Relaxed crystal structures

Li4TlBiO6 (C2), relaxed in r2SCAN:
{"group": "C2", "cell": {"a": 5.374, "b": 9.334, "c": 5.456, "beta": 110.08}, "sites": [["Li", "2a", 0, 0.2424, 0], ["Li", "2b", 0, 0.7496, 0.5], ["Li", "2a", 0, 0.9202, 0], ["Li", "2b", 0, 0.0805, 0.5], ["Bi", "2a", 0, 0.5881, 0], ["Tl", "2b", 0, 0.4077, 0.5], ["O", "4c", 0.2608, 0.242, 0.7523], ["O", "4c", 0.2427, 0.4253, 0.2424], ["O", "4c", 0.7572, 0.5851, 0.2299]]}

Li4BiInO6 (P2/c), relaxed in r2SCAN:
{"group": "P2/n", "cell": {"a": 5.354, "b": 9.193, "c": 5.393, "beta": 110.82}, "sites": [["Bi", "2e", 0.25, 0.8349, 0.25], ["In", "2f", 0.75, 0.3454, 0.25], ["Li", "2f", 0.75, 0.9948, 0.25], ["Li", "2e", 0.25, 0.4905, 0.25], ["Li", "2f", 0.75, 0.6571, 0.25], ["Li", "2e", 0.25, 0.1758, 0.25], ["O", "2a", 0, 0, 0], ["O", "2b", 0.5, 0.5, 0], ["O", "4g", 0.9807, 0.1649, 0.5139], ["O", "4g", 0.496, 0.678, 0.5046]]}

Li4HgTeO6 (C2), relaxed in r2SCAN:
{"group": "C2", "cell": {"a": 5.167, "b": 9.519, "c": 5.282, "beta": 106.45}, "sites": [["Li", "2a", 0, 0.2424, 0], ["Li", "2b", 0, 0.7199, 0.5], ["Li", "2a", 0, 0.9184, 0], ["Li", "2b", 0, 0.0791, 0.5], ["Te", "2a", 0, 0.5908, 0], ["Hg", "2b", 0, 0.3973, 0.5], ["O", "4c", 0.2837, 0.2304, 0.7705], ["O", "4c", 0.2266, 0.4426, 0.212], ["O", "4c", 0.7586, 0.5941, 0.2188]]}

Li4TlBiO6 (P2/c), relaxed in r2SCAN:
{"group": "P2/n", "cell": {"a": 5.376, "b": 9.367, "c": 5.482, "beta": 110.6}, "sites": [["Bi", "2e", 0.25, 0.8387, 0.25], ["Tl", "2f", 0.75, 0.3402, 0.25], ["Li", "2f", 0.75, 0.9952, 0.25], ["Li", "2e", 0.25, 0.4971, 0.25], ["Li", "2f", 0.75, 0.6564, 0.25], ["Li", "2e", 0.25, 0.1746, 0.25], ["O", "2a", 0, 0, 0], ["O", "2b", 0.5, 0.5, 0], ["O", "4g", 0.9816, 0.1575, 0.5187], ["O", "4g", 0.5021, 0.6826, 0.4912]]}

Li8TlBi2InO12 (P2), relaxed in r2SCAN:
{"group": "P2", "cell": {"a": 5.362, "b": 9.289, "c": 5.43, "beta": 110.6}, "sites": [["Bi", "1a", 0, 0.8368, 0], ["Bi", "1d", 0.5, 0.1629, 0.5], ["In", "1c", 0.5, 0.3386, 0], ["Tl", "1b", 0, 0.6528, 0.5], ["Li", "1c", 0.5, 0.9945, 0], ["Li", "1b", 0, 0.0044, 0.5], ["Li", "1a", 0, 0.4874, 0], ["Li", "1d", 0.5, 0.5017, 0.5], ["Li", "1c", 0.5, 0.6517, 0], ["Li", "1b", 0, 0.3388, 0.5], ["Li", "1a", 0, 0.1742, 0], ["Li", "1d", 0.5, 0.8245, 0.5], ["O", "2e", 0.7498, 0.0009, 0.7488], ["O", "2e", 0.254, 0.4935, 0.7553], ["O", "2e", 0.7311, 0.1643, 0.2646], ["O", "2e", 0.7688, 0.8422, 0.233], ["O", "2e", 0.254, 0.6807, 0.2434], ["O", "2e", 0.2554, 0.3196, 0.2473]]}

Li8TlBi2GaO12 (P2), relaxed in r2SCAN:
{"group": "P2", "cell": {"a": 5.298, "b": 9.188, "c": 5.301, "beta": 110.19}, "sites": [["Bi", "1a", 0, 0.8368, 0], ["Bi", "1d", 0.5, 0.1683, 0.5], ["Ga", "1c", 0.5, 0.3419, 0], ["Tl", "1b", 0, 0.6431, 0.5], ["Li", "1c", 0.5, 1.0002, 0], ["Li", "1b", 0, 0.0024, 0.5], ["Li", "1a", 0, 0.4754, 0], ["Li", "1d", 0.5, 0.497, 0.5], ["Li", "1c", 0.5, 0.6431, 0], ["Li", "1b", 0, 0.3337, 0.5], ["Li", "1a", 0, 0.1779, 0], ["Li", "1d", 0.5, 0.8254, 0.5], ["O", "2e", 0.7519, 0.0032, 0.7455], ["O", "2e", 0.2636, 0.482, 0.7642], ["O", "2e", 0.7275, 0.1743, 0.2524], ["O", "2e", 0.7656, 0.8415, 0.2371], ["O", "2e", 0.2548, 0.6779, 0.2454], ["O", "2e", 0.2679, 0.3246, 0.2303]]}

Li8PbBi2ZnO12 (P2), relaxed in r2SCAN:
{"group": "P2", "cell": {"a": 5.296, "b": 9.225, "c": 5.319, "beta": 109.79}, "sites": [["Bi", "1a", 0, 0.8368, 0], ["Bi", "1d", 0.5, 0.1671, 0.5], ["Zn", "1c", 0.5, 0.337, 0], ["Pb", "1b", 0, 0.6412, 0.5], ["Li", "1c", 0.5, 1.0058, 0], ["Li", "1b", 0, 0.0064, 0.5], ["Li", "1a", 0, 0.4644, 0], ["Li", "1d", 0.5, 0.4849, 0.5], ["Li", "1c", 0.5, 0.638, 0], ["Li", "1b", 0, 0.3256, 0.5], ["Li", "1a", 0, 0.178, 0], ["Li", "1d", 0.5, 0.827, 0.5], ["O", "2e", 0.7497, -0.0031, 0.7538], ["O", "2e", 0.2551, 0.4891, 0.7526], ["O", "2e", 0.735, 0.1594, 0.2647], ["O", "2e", 0.7679, 0.8273, 0.2453], ["O", "2e", 0.2495, 0.6769, 0.2493], ["O", "2e", 0.26, 0.3214, 0.2414]]}

Li8TlPb2BiO12 (P2), relaxed in r2SCAN:
{"group": "P2", "cell": {"a": 5.388, "b": 9.312, "c": 5.467, "beta": 110.49}, "sites": [["Bi", "1a", 0, 0.8382, 0], ["Pb", "1d", 0.5, 0.1601, 0.5], ["Pb", "1c", 0.5, 0.3384, 0], ["Tl", "1b", 0, 0.658, 0.5], ["Li", "1c", 0.5, 0.993, 0], ["Li", "1b", 0, 0.0046, 0.5], ["Li", "1a", 0, 0.4909, 0], ["Li", "1d", 0.5, 0.5024, 0.5], ["Li", "1c", 0.5, 0.6647, 0], ["Li", "1b", 0, 0.3355, 0.5], ["Li", "1a", 0, 0.1717, 0], ["Li", "1d", 0.5, 0.8267, 0.5], ["O", "2e", 0.7552, -0.0037, 0.7523], ["O", "2e", 0.2558, 0.495, 0.7496], ["O", "2e", 0.7377, 0.1663, 0.259], ["O", "2e", 0.7629, 0.8382, 0.23], ["O", "2e", 0.2479, 0.6786, 0.2426], ["O", "2e", 0.2526, 0.3256, 0.2406]]}

Li8TlPb2BiO12 (C2), relaxed in r2SCAN:
{"group": "C2", "cell": {"a": 5.493, "b": 9.495, "c": 10.647, "beta": 110.13}, "sites": [["Pb", "2a", 0, 0.1673, 0], ["Pb", "2a", 0, 0.8327, 0], ["Li", "2a", 0, 0.4999, 0], ["Tl", "2b", 0, 0.1718, 0.5], ["Bi", "2b", 0, 0.8373, 0.5], ["Li", "2b", 0, 0.5031, 0.5], ["Li", "4c", -0.0046, 0.9953, 0.2492], ["Li", "4c", -0.0077, 0.6531, 0.2527], ["Li", "4c", 0.0111, 0.3464, 0.2477], ["O", "4c", 0.2391, 0.0009, 0.1244], ["O", "4c", 0.2504, 0.3318, 0.1201], ["O", "4c", 0.2543, 0.6716, 0.1229], ["O", "4c", 0.2344, 0.6795, 0.6221], ["O", "4c", 0.2409, 0.9939, 0.6251], ["O", "4c", 0.2331, 0.842, 0.3797]]}
